Relaxed structures from a DFT study of these cases:
- N on O's site with added F near the interface of amorphous Al2O3 on amorphous InGaZnO4
- N on O's site near the interface of amorphous Al2O3 on amorphous InGaZnO4

They can include metastable forms and reference structures, such as a clean host or a free molecule. Learned potentials proposed many of the starting structures, and made any amorphous part.

A periodic cell (Al52FGa20In20NO157Zn20), relaxed in HSE06:
271
Lattice="11 0 0 0 11 0 0 0 25.6374" pbc="T T T"
O 7.571 9.501 0.211
O 0.273 9.943 0.226
Ga 8.297 3.755 0.275
In 2.572 3.982 0.456
O 5.682 7.231 0.617
Zn 6.949 0.284 0.674
Zn 3.548 0.605 0.669
Ga 5.679 5.332 0.989
O 8.971 5.36 0.971
In 3.549 7.532 1.047
In 9.406 9.117 1.029
In 10.945 6.168 1.119
O 1.381 7.745 1.118
O 5.875 3.279 1.153
O 3.836 5.41 1.264
O 3.096 2.28 1.625
O 9.079 2.717 1.614
Zn 10.998 2.93 1.631
O 3.323 9.877 1.571
O 0.388 0.992 1.72
Zn 1.448 9.671 1.846
O 0.895 4.549 2.172
O 5.884 0.429 2.333
O 8.784 10.628 2.437
O 9.662 7.569 2.488
Ga 5.817 2.23 2.599
O 6.355 5.608 2.773
Zn 8.429 5.841 2.796
O 4.158 7.719 3.04
Ga 10.358 0.312 3.063
Ga 2.862 2.103 3.422
Zn 8.911 2.89 3.528
O 0.386 9.752 3.521
In 4.185 9.914 3.47
O 1.028 6.74 3.825
O 7.148 2.242 3.913
O 4.599 2.761 3.917
Zn 4.872 4.76 3.865
Ga 1.265 4.877 3.997
Ga 10.709 8.007 3.97
O 2.886 0.428 4.091
O 9.312 4.654 4.12
In 5.988 7.39 4.052
In 7.315 10.973 4.077
O 1.522 2.991 4.242
O 6.008 9.412 4.19
Zn 2.858 7.157 4.37
O 10.067 1.437 4.489
O 3.125 5.183 4.585
O 7.819 7.003 4.888
O 2.915 8.954 5.123
Zn 1.615 10.364 5.088
O 6.098 4.513 5.442
O 8.627 10.026 5.421
Ga 5.922 2.563 5.507
Zn 0.311 2.758 5.742
In 8.146 5.098 5.734
O 6.356 0.792 5.841
O 10.475 8.023 5.77
O 0.796 4.805 5.936
O 4.896 7.131 5.863
In 9.755 0.377 6.42
In 2.803 4.179 6.489
In 8.52 8.201 6.516
F 7.732 3.173 6.653
Zn 0.157 6.448 6.669
O 0.668 10.588 6.728
O 4.496 2.718 6.793
In 3.768 8.445 6.942
Zn 5.484 5.772 7.005
O 10.075 2.301 7.194
O 1.78 2.46 7.188
O 9.181 6.113 7.273
Zn 3.285 1.276 7.531
O 1.699 7.624 7.547
O 4.157 10.49 7.468
In 6.35 10.82 7.657
O 6.966 8.737 7.78
O 3.902 5.022 7.947
Ga 0.771 9.214 7.927
O 8.45 0.231 8.113
Ga 5.206 3.55 8.403
In 8.297 2.327 8.541
O 6.264 1.923 8.625
N 6.518 5.07 8.566
O 10.096 8.909 8.678
In 0.377 2.786 8.815
Zn 8.463 5.368 8.978
O 4.254 8.264 9.011
O 1.945 9.571 9.38
Ga 3.895 10.141 9.378
O 3.334 1.003 9.536
O 9.459 3.714 9.543
Zn 2.258 7.44 9.487
O 10.977 0.956 9.726
O 5.914 5.884 9.658
In 6.325 8.088 9.666
O 5.767 10.336 9.82
O 1.783 3.701 9.95
In 9.37 10.736 9.959
O 4.69 3.372 10.189
O 8.296 6.986 10.211
Ga 10.002 7.744 10.165
O 0.478 6.71 10.311
Zn 1.613 0.21 10.364
Zn 6.123 1.273 10.48
O 8.147 1.346 10.611
Ga 4.531 5.106 10.819
O 3.196 6.467 10.846
Ga 3.066 2.624 10.855
O 9.797 9.233 11.318
In 1.345 5.151 11.5
In 9.19 2.753 11.722
O 2.16 1.334 11.812
O 5.903 8.466 11.945
O 3.411 9.409 11.872
Zn 7.497 6.187 11.958
Ga 4.215 7.548 12.048
O 3.217 4.145 12.121
O 5.3 1.229 12.212
O 10.907 3.738 12.162
O 5.406 5.963 12.255
O 8.091 4.431 12.378
Zn 5.08 10.338 12.378
O 10.167 1.145 12.89
Ga 9.809 8.824 13.111
Ga 0.987 1.283 13.171
O 8.291 7.674 13.209
O 0.588 8.226 13.386
Ga 2.307 9.151 13.38
Zn 4.29 4.777 13.592
O 0.901 5.486 13.64
O 3.243 7.407 13.57
Ga 5.972 1.995 13.704
O 7.823 2.167 13.847
Ga 6.698 8.391 13.764
Al 0.035 3.996 13.909
O 5.883 3.781 14.044
O 1.5 10.733 14.012
Al 7.761 4.031 14.069
O 6.284 10.157 14.068
O 1.079 2.661 14.344
Al 0.761 6.915 14.579
O 9.503 9.864 14.573
In 9.313 0.991 14.826
O 9.508 3.947 14.826
O 7.458 5.548 15.041
O 5.775 7.601 15.243
O 3.151 9.258 15.153
O 5.328 1.415 15.384
O 4.141 5.705 15.37
Al 3.66 7.527 15.375
O 10.253 7.163 15.47
Al 1.969 10.422 15.746
Al 6.201 10.9 15.675
O 3.103 3.422 15.849
O 1.993 6.779 15.791
Al 5.845 5.7 15.864
Al 8.711 6.42 15.979
Al 9.889 8.889 16.002
Al 1.408 2.547 16.12
O 7.84 0.267 16.237
Al 2.48 5.064 16.156
O 2.239 1.018 16.331
O 10.538 1.895 16.379
Al 4.619 2.744 16.426
O 0.721 4.276 16.381
O 8.271 8.159 16.374
O 0.468 9.624 16.418
Al 9.858 3.583 16.668
O 5.761 4.091 16.786
O 5.57 9.725 16.805
Al 6.581 8.203 16.945
O 8.09 2.792 17.203
O 8.935 5.136 17.192
O 3.97 7.672 17.305
O 6.634 6.385 17.394
Al 7.304 4.303 17.62
O 2.728 10.159 17.691
Al 7.918 1.145 17.775
Al 4.21 9.317 17.844
O 4.299 1.92 17.937
O 2.605 5.228 17.912
O 1.537 2.554 18.113
Al 0.975 9.568 18.14
Al 2.634 1.053 18.172
Al 2.763 6.894 18.369
O 10.29 3.487 18.521
Al 1.134 4.33 18.523
O 6.5 0.539 18.647
O 1.391 7.939 18.602
O 10.213 9.082 18.636
Al 10.903 1.804 18.732
O 6.793 8.504 18.718
O 9.348 0.812 18.75
O 0.878 0.204 18.864
O 0.101 5.751 18.858
Al 7.22 6.78 19.149
Al 9.464 5.036 19.23
O 7.478 4.719 19.33
Al 10.694 7.424 19.303
O 8.946 6.814 19.366
Al 5.122 1.495 19.478
O 4.575 9.346 19.623
Al 9.493 10.311 19.676
Al 6.4 9.968 19.793
O 3.354 0.862 19.897
O 3.489 6.768 19.975
O 1.852 4.284 20.314
O 5.968 6.389 20.348
O 5.982 2.799 20.448
O 0.452 1.914 20.497
O 8.002 10.206 20.518
Al 0.982 0.199 20.75
Al 6.157 4.621 20.77
Al 4.874 7.768 20.752
O 2.057 9.752 20.845
O 5.584 0.347 20.884
O 9.792 4.701 20.957
Al 2.953 5.479 21.039
O 0.114 7.458 21.023
Al 3.76 10.437 20.964
O 10.441 10.396 21.111
O 6.23 8.785 21.449
Al 1.317 3.045 21.454
O 4.38 4.574 21.618
Al 6.602 1.666 21.803
Al 0.085 5.774 21.827
Al 1.666 8.175 21.773
O 3.641 8.324 21.994
Al 7.601 9.639 22.139
O 8.258 2.356 22.227
O 1.864 6.307 22.157
O 7.188 4.868 22.282
Al 8.863 4.205 22.381
O 2.696 2.469 22.478
O 1.015 0.453 22.556
O 0.49 4.018 22.639
O 3.873 10.962 22.761
Al 4.15 3.372 22.894
Al 10.612 10.251 22.887
O 7.009 0.129 23.011
O 9.063 9.092 22.994
O 5.609 2.393 23.114
O 9.8 5.945 23.096
Al 2.477 0.88 23.305
O 0.765 8.861 23.272
O 5.037 6.498 23.557
Al 4.154 7.965 23.622
Al 6.578 5.795 23.67
Al 5.36 10.882 23.731
Al 8.697 1.732 23.841
Al 9.289 7.474 23.752
O 9.993 0.553 24.177
O 9.319 3.548 24.165
O 7.583 7.19 24.171
O 5.371 9.172 24.229
Al 0.095 3.964 24.315
O 4.066 3.501 24.658
O 2.833 8.082 24.753
O 2.146 0.591 24.966
Al 5.718 2.675 25.004
O 6.677 4.634 25.046
Al 1.043 8.428 25.008
O 5.206 0.849 25.224
O 7.513 1.996 25.16
O 1.005 5.167 25.197
O 10.268 7.697 25.216
Al 6.559 8.254 25.17
O 0.567 2.611 25.337
Al 0.437 0.779 25.492

A periodic cell (Al52FGa20In20NO157Zn20, charge -1, net moment 1 μB), relaxed in HSE06:
271
Lattice="11 0 0 0 11 0 0 0 25.6374" pbc="T T T"
O 7.566 9.479 0.198
O 0.263 9.922 0.229
Ga 8.279 3.747 0.32
In 2.557 3.956 0.457
Zn 6.916 0.251 0.643
O 5.646 7.21 0.596
Zn 3.555 0.55 0.671
Ga 5.667 5.321 1.005
O 8.94 5.345 1.046
In 9.392 9.087 1.043
O 5.855 3.249 1.138
In 3.529 7.507 1.071
O 1.356 7.718 1.126
In 10.917 6.144 1.154
O 3.818 5.383 1.263
O 3.063 2.238 1.599
O 9.073 2.709 1.645
O 3.314 9.805 1.552
O 0.378 0.973 1.724
Zn 10.985 2.912 1.655
Zn 1.439 9.652 1.854
O 0.891 4.528 2.192
O 5.767 0.347 2.25
O 8.784 10.599 2.43
Ga 5.758 2.147 2.544
O 9.637 7.547 2.51
O 6.339 5.591 2.774
Zn 8.404 5.792 2.915
Ga 10.346 0.299 3.071
O 4.146 7.662 3.078
Ga 2.828 2.058 3.401
In 4.223 9.882 3.445
O 0.374 9.733 3.519
Zn 8.854 2.875 3.579
O 7.126 2.076 3.799
O 1.007 6.72 3.806
O 4.561 2.702 3.858
Zn 4.879 4.689 3.868
O 2.85 0.362 4.016
Ga 1.301 4.866 4.013
Ga 10.693 7.993 3.973
O 6.063 9.293 4.049
In 7.304 10.898 4.048
In 5.94 7.283 4.176
O 1.531 2.983 4.253
O 9.235 4.602 4.261
Zn 2.806 7.162 4.368
O 10.078 1.436 4.484
O 3.154 5.201 4.603
O 7.792 6.92 4.977
O 2.943 8.937 5.137
Zn 1.612 10.335 5.085
O 6.114 4.353 5.342
Ga 5.907 2.459 5.426
O 8.601 10.062 5.47
O 6.098 0.626 5.686
Zn 0.334 2.827 5.774
O 10.479 8.043 5.766
In 8.037 5.002 5.911
O 0.869 4.853 5.96
O 4.988 7.1 6.078
F 7.759 2.655 6.309
In 9.738 0.472 6.415
In 2.879 4.213 6.518
In 8.523 8.203 6.522
O 4.462 2.669 6.729
Zn 0.143 6.467 6.697
O 0.652 10.632 6.708
In 3.744 8.458 6.982
O 10.079 2.423 7.206
O 1.788 2.516 7.209
O 9.215 6.174 7.327
Zn 3.247 1.277 7.523
Zn 5.584 5.961 7.467
O 4.134 10.507 7.494
O 1.679 7.675 7.578
In 6.351 10.844 7.577
O 7.003 8.819 7.817
Ga 0.757 9.275 7.932
N 6.944 4.443 7.988
O 4.008 4.943 8.045
O 8.445 0.341 8.084
Ga 5.24 3.417 8.313
In 8.211 2.476 8.469
O 6.199 1.779 8.598
O 10.093 8.973 8.703
In 0.373 2.861 8.834
Zn 8.51 5.441 9.038
O 4.193 8.337 9.051
O 5.976 6.214 9.439
O 1.907 9.661 9.392
Ga 3.882 10.204 9.4
O 3.362 1.075 9.545
O 9.466 3.748 9.586
Zn 2.241 7.561 9.558
O 10.967 1.034 9.742
In 6.329 8.241 9.726
O 1.819 3.759 9.93
O 5.742 10.339 9.917
In 9.359 10.81 9.92
O 4.789 3.485 10.168
Ga 10.045 7.813 10.201
O 8.381 6.997 10.268
Zn 1.615 0.313 10.357
O 0.53 6.797 10.384
Zn 6.143 1.273 10.498
Ga 4.704 5.311 10.478
O 8.132 1.407 10.59
O 3.236 6.463 10.812
Ga 3.124 2.725 10.879
O 9.791 9.317 11.328
In 1.406 5.173 11.518
In 9.227 2.795 11.666
O 2.19 1.391 11.808
O 3.414 9.407 11.864
Zn 7.558 6.224 11.977
Ga 4.242 7.537 12.035
O 5.909 8.49 12.009
O 5.458 5.955 12.117
O 5.297 1.262 12.225
O 10.944 3.754 12.151
O 3.133 4.097 12.201
O 8.134 4.454 12.392
Zn 5.081 10.362 12.362
O 10.18 1.188 12.893
Ga 9.82 8.879 13.112
Ga 1.01 1.323 13.157
O 8.313 7.713 13.234
Zn 4.36 4.806 13.444
O 0.589 8.253 13.41
Ga 2.315 9.159 13.365
O 3.262 7.402 13.55
Ga 5.972 2.026 13.715
O 0.871 5.514 13.662
Ga 6.715 8.43 13.785
O 7.817 2.181 13.88
Al 0.036 4.006 13.892
O 5.904 3.821 14.05
O 1.517 10.757 13.993
Al 7.787 4.039 14.07
O 6.296 10.191 14.083
O 1.063 2.673 14.371
Al 0.75 6.936 14.602
O 9.51 9.897 14.588
In 9.324 1.023 14.825
O 9.524 3.946 14.839
O 7.478 5.561 15.041
O 3.142 9.252 15.146
O 5.775 7.606 15.24
O 4.149 5.699 15.331
O 5.33 1.435 15.394
Al 3.671 7.52 15.354
O 10.255 7.186 15.511
Al 1.966 10.431 15.725
Al 6.212 10.923 15.686
Al 5.847 5.68 15.832
O 2.006 6.784 15.791
O 3.096 3.416 15.877
Al 8.708 6.441 15.998
Al 9.88 8.914 16.015
Al 1.41 2.554 16.136
Al 2.505 5.068 16.14
O 7.851 0.283 16.249
O 2.236 1.016 16.337
O 10.54 1.899 16.411
Al 4.616 2.75 16.435
O 0.728 4.283 16.43
O 8.257 8.18 16.376
O 0.472 9.639 16.414
Al 9.864 3.592 16.678
O 5.759 4.093 16.788
O 5.569 9.737 16.804
Al 6.563 8.199 16.938
O 8.089 2.805 17.217
O 8.94 5.145 17.201
O 3.983 7.676 17.302
O 6.64 6.378 17.382
Al 7.301 4.32 17.618
O 2.732 10.162 17.699
Al 7.921 1.157 17.783
Al 4.212 9.321 17.842
O 4.302 1.919 17.944
O 2.619 5.235 17.906
O 1.54 2.549 18.127
Al 0.981 9.573 18.132
Al 2.635 1.052 18.174
Al 2.767 6.9 18.359
O 10.288 3.491 18.532
Al 1.132 4.338 18.492
O 1.392 7.943 18.595
O 10.21 9.084 18.624
O 6.503 0.539 18.651
Al 10.902 1.806 18.728
O 6.774 8.497 18.714
O 9.345 0.816 18.764
O 0.872 0.2 18.87
O 0.101 5.758 18.856
Al 7.213 6.777 19.146
Al 9.464 5.04 19.229
O 7.472 4.728 19.331
Al 10.694 7.428 19.298
O 8.942 6.82 19.367
Al 5.125 1.495 19.48
O 4.569 9.347 19.626
Al 9.492 10.309 19.674
Al 6.394 9.964 19.791
O 3.352 0.865 19.899
O 3.48 6.772 19.973
O 1.837 4.286 20.309
O 5.961 6.387 20.348
O 5.991 2.797 20.448
O 0.442 1.908 20.503
O 7.999 10.188 20.513
Al 0.972 0.194 20.754
Al 6.154 4.619 20.771
Al 4.864 7.764 20.758
O 2.052 9.749 20.848
O 5.583 0.346 20.883
O 9.785 4.702 20.957
Al 2.943 5.476 21.028
O 0.114 7.458 21.018
Al 3.751 10.44 20.957
O 10.434 10.384 21.115
O 6.22 8.783 21.45
Al 1.305 3.046 21.451
O 4.37 4.564 21.601
Al 6.604 1.663 21.809
Al 0.077 5.772 21.824
Al 1.662 8.17 21.778
O 3.628 8.308 22.003
Al 7.596 9.631 22.136
O 8.262 2.351 22.241
O 1.855 6.296 22.157
O 7.185 4.862 22.284
Al 8.864 4.208 22.39
O 2.684 2.464 22.475
O 1.007 0.442 22.56
O 0.471 4.007 22.645
O 3.86 10.957 22.749
Al 4.14 3.37 22.886
Al 10.605 10.242 22.894
O 6.992 0.115 23.004
O 9.054 9.083 22.995
O 5.608 2.407 23.105
O 9.786 5.944 23.089
Al 2.468 0.875 23.308
O 0.753 8.846 23.279
O 5.026 6.472 23.534
Al 4.135 7.931 23.631
Al 6.569 5.777 23.678
Al 5.346 10.854 23.714
Al 9.273 7.466 23.757
Al 8.705 1.742 23.86
O 9.989 0.545 24.182
O 9.309 3.551 24.185
O 7.568 7.177 24.173
O 5.352 9.15 24.226
Al 0.086 3.947 24.327
O 4.051 3.494 24.648
O 2.812 8.039 24.758
O 2.141 0.567 24.966
Al 5.707 2.666 24.994
Al 1.028 8.4 25.018
O 6.673 4.625 25.057
O 5.187 0.837 25.188
O 7.505 1.978 25.166
O 0.979 5.152 25.216
O 10.248 7.675 25.224
Al 6.541 8.237 25.173
O 0.56 2.592 25.343
Al 0.435 0.759 25.503

A periodic cell (Al52FGa20In20NO157Zn20, charge -2), relaxed in HSE06:
271
Lattice="11 0 0 0 11 0 0 0 25.6374" pbc="T T T"
O 7.569 9.477 0.186
O 0.265 9.915 0.233
Ga 8.27 3.733 0.341
In 2.556 3.953 0.453
Zn 6.877 0.235 0.613
O 5.629 7.203 0.567
Zn 3.593 0.517 0.688
Ga 5.669 5.323 1.004
O 5.862 3.251 1.122
O 8.929 5.331 1.068
In 3.525 7.502 1.095
O 1.346 7.702 1.124
In 9.388 9.066 1.052
In 10.905 6.132 1.164
O 3.82 5.376 1.258
O 3.313 9.756 1.546
O 3.05 2.228 1.572
O 0.389 0.974 1.724
O 9.082 2.703 1.658
Zn 10.988 2.913 1.674
Zn 1.445 9.634 1.864
O 5.629 0.338 2.137
O 0.9 4.532 2.194
O 8.802 10.565 2.435
Ga 5.712 2.115 2.501
O 9.638 7.52 2.518
O 6.347 5.602 2.76
Zn 8.396 5.743 2.964
Ga 10.362 0.284 3.061
O 4.145 7.636 3.106
Ga 2.798 2.035 3.373
In 4.256 9.878 3.441
O 0.375 9.714 3.514
Zn 8.813 2.839 3.604
O 7.114 1.956 3.702
O 4.527 2.67 3.816
O 1.03 6.723 3.808
O 6.152 9.222 3.793
Zn 4.896 4.658 3.861
O 2.814 0.326 3.953
Ga 1.333 4.871 4.019
Ga 10.697 7.974 3.976
In 7.322 10.845 4.035
O 1.511 2.977 4.227
In 5.955 7.257 4.208
O 9.214 4.552 4.314
Zn 2.817 7.169 4.404
O 10.063 1.4 4.468
O 3.182 5.198 4.608
O 7.787 6.873 5.051
Zn 1.62 10.32 5.09
O 6.192 4.208 5.206
O 2.992 8.953 5.159
Ga 5.874 2.366 5.363
O 5.874 0.49 5.517
O 8.475 10.076 5.596
Zn 0.361 2.86 5.776
O 10.477 8.068 5.757
O 0.91 4.884 5.964
In 8.02 4.935 5.991
O 5.046 7.114 6.139
F 7.719 2.197 6.201
In 9.714 0.507 6.411
In 2.917 4.237 6.545
In 8.537 8.173 6.601
O 4.492 2.678 6.705
Zn 0.147 6.488 6.727
O 0.631 10.646 6.688
In 3.77 8.471 7.016
O 1.807 2.538 7.209
O 10.074 2.483 7.158
O 9.271 6.252 7.399
In 6.406 10.881 7.435
Zn 3.296 1.319 7.538
O 4.178 10.534 7.53
Zn 5.693 6.014 7.581
O 1.685 7.708 7.583
N 7.087 4.411 7.906
O 6.988 8.878 7.876
Ga 0.747 9.302 7.929
O 4.089 4.962 8.03
O 8.459 0.378 8.103
Ga 5.364 3.462 8.247
In 8.196 2.539 8.385
O 6.185 1.734 8.561
O 10.081 8.989 8.692
In 0.36 2.89 8.821
Zn 8.383 5.449 9.04
O 4.158 8.382 9.079
O 1.89 9.707 9.388
Ga 3.875 10.248 9.415
O 3.344 1.116 9.549
O 5.925 6.321 9.529
O 9.486 3.735 9.588
Zn 2.238 7.612 9.588
O 10.949 1.06 9.726
In 6.291 8.316 9.781
O 1.832 3.774 9.909
In 9.334 10.843 9.934
O 4.837 3.492 10.125
O 5.655 10.36 10.123
Ga 10.029 7.81 10.176
O 8.375 7.001 10.291
Zn 1.586 0.346 10.354
O 0.537 6.833 10.399
Zn 6.129 1.341 10.485
Ga 4.698 5.308 10.492
O 8.107 1.416 10.623
Ga 3.148 2.723 10.836
O 3.22 6.465 10.826
O 9.782 9.324 11.317
In 1.421 5.181 11.498
In 9.238 2.833 11.61
O 2.182 1.412 11.802
O 3.402 9.39 11.879
Zn 7.53 6.226 11.969
O 10.948 3.787 12.145
Ga 4.229 7.522 12.062
O 5.899 8.458 12.058
O 5.279 1.301 12.234
O 3.158 4.091 12.165
O 5.436 5.935 12.156
Zn 5.109 10.373 12.261
O 8.123 4.455 12.4
O 10.182 1.224 12.891
Ga 9.814 8.873 13.095
Ga 1.012 1.337 13.154
O 8.314 7.711 13.256
Zn 4.355 4.783 13.447
O 0.587 8.261 13.416
Ga 2.315 9.17 13.37
O 3.24 7.399 13.575
Ga 5.966 2.025 13.727
O 0.909 5.508 13.679
Ga 6.715 8.441 13.798
O 7.806 2.188 13.927
Al 0.039 4.017 13.882
O 1.511 10.769 13.999
O 5.896 3.821 14.089
Al 7.786 4.035 14.077
O 6.316 10.206 14.084
O 1.063 2.685 14.375
Al 0.769 6.941 14.598
O 9.515 9.902 14.572
In 9.325 1.025 14.813
O 9.534 3.969 14.844
O 7.478 5.555 15.055
O 3.131 9.256 15.163
O 4.142 5.7 15.344
O 5.775 7.606 15.253
O 5.33 1.433 15.413
Al 3.665 7.524 15.366
O 10.266 7.185 15.504
Al 1.954 10.438 15.725
Al 6.222 10.925 15.684
Al 5.842 5.676 15.831
O 2.001 6.791 15.818
O 3.094 3.416 15.886
Al 8.721 6.438 15.986
Al 9.881 8.914 15.991
Al 1.407 2.558 16.138
Al 2.506 5.072 16.146
O 7.862 0.28 16.258
O 2.228 1.018 16.346
O 10.539 1.905 16.413
Al 4.618 2.753 16.439
O 8.265 8.176 16.377
O 0.462 9.645 16.423
O 0.731 4.286 16.453
Al 9.864 3.598 16.679
O 5.752 4.098 16.807
O 5.574 9.74 16.806
Al 6.566 8.197 16.936
O 8.089 2.816 17.221
O 8.946 5.155 17.207
O 3.984 7.681 17.31
O 6.639 6.376 17.391
Al 7.302 4.335 17.617
O 2.729 10.167 17.713
Al 7.924 1.165 17.781
Al 4.213 9.328 17.839
O 4.297 1.922 17.95
O 2.623 5.236 17.916
O 1.539 2.55 18.138
Al 0.977 9.577 18.14
Al 2.633 1.056 18.179
Al 2.764 6.905 18.358
O 10.286 3.495 18.538
Al 1.129 4.342 18.488
O 1.39 7.946 18.599
O 10.215 9.09 18.649
O 6.505 0.545 18.65
Al 10.902 1.812 18.735
O 6.779 8.501 18.714
O 9.343 0.827 18.773
O 0.866 0.205 18.879
O 0.101 5.762 18.863
Al 7.215 6.782 19.147
Al 9.465 5.044 19.232
O 7.477 4.732 19.334
Al 10.694 7.432 19.306
O 8.943 6.824 19.378
Al 5.127 1.498 19.48
O 4.57 9.351 19.626
Al 9.495 10.32 19.683
Al 6.395 9.969 19.787
O 3.349 0.868 19.904
O 3.479 6.779 19.974
O 1.833 4.289 20.313
O 5.961 6.391 20.347
O 5.999 2.799 20.44
O 0.439 1.911 20.512
O 7.999 10.191 20.512
Al 0.97 0.198 20.763
Al 6.159 4.622 20.766
Al 4.864 7.766 20.764
O 2.045 9.748 20.847
O 5.586 0.351 20.881
O 9.789 4.7 20.959
Al 2.942 5.479 21.023
O 0.115 7.458 21.027
Al 3.744 10.438 20.952
O 10.429 10.397 21.128
O 6.221 8.786 21.45
Al 1.306 3.05 21.455
O 4.369 4.562 21.584
Al 6.611 1.668 21.805
Al 0.08 5.771 21.828
Al 1.663 8.172 21.785
O 3.626 8.313 22.007
Al 7.599 9.631 22.133
O 8.269 2.35 22.242
O 1.859 6.295 22.159
O 7.189 4.864 22.278
Al 8.867 4.21 22.394
O 2.685 2.466 22.477
O 1.014 0.442 22.567
O 0.473 4.009 22.651
O 3.857 10.957 22.736
Al 4.141 3.376 22.877
Al 10.608 10.245 22.905
O 6.992 0.114 22.995
O 9.054 9.082 22.994
O 5.618 2.428 23.089
O 9.783 5.946 23.087
Al 2.474 0.877 23.318
O 0.752 8.845 23.284
O 5.027 6.469 23.499
Al 4.13 7.922 23.635
Al 6.568 5.777 23.672
Al 5.343 10.845 23.691
Al 9.27 7.466 23.757
Al 8.714 1.747 23.864
O 9.993 0.544 24.184
O 9.31 3.55 24.186
O 7.564 7.178 24.167
O 5.348 9.147 24.219
Al 0.085 3.938 24.333
O 4.053 3.506 24.635
O 2.809 8.021 24.76
O 2.158 0.556 24.975
Al 5.71 2.676 24.977
O 6.674 4.625 25.046
Al 1.028 8.391 25.026
O 5.179 0.849 25.14
O 7.506 1.977 25.163
O 0.97 5.149 25.217
O 10.24 7.67 25.225
Al 6.538 8.238 25.17
O 0.563 2.584 25.343
Al 0.452 0.752 25.512
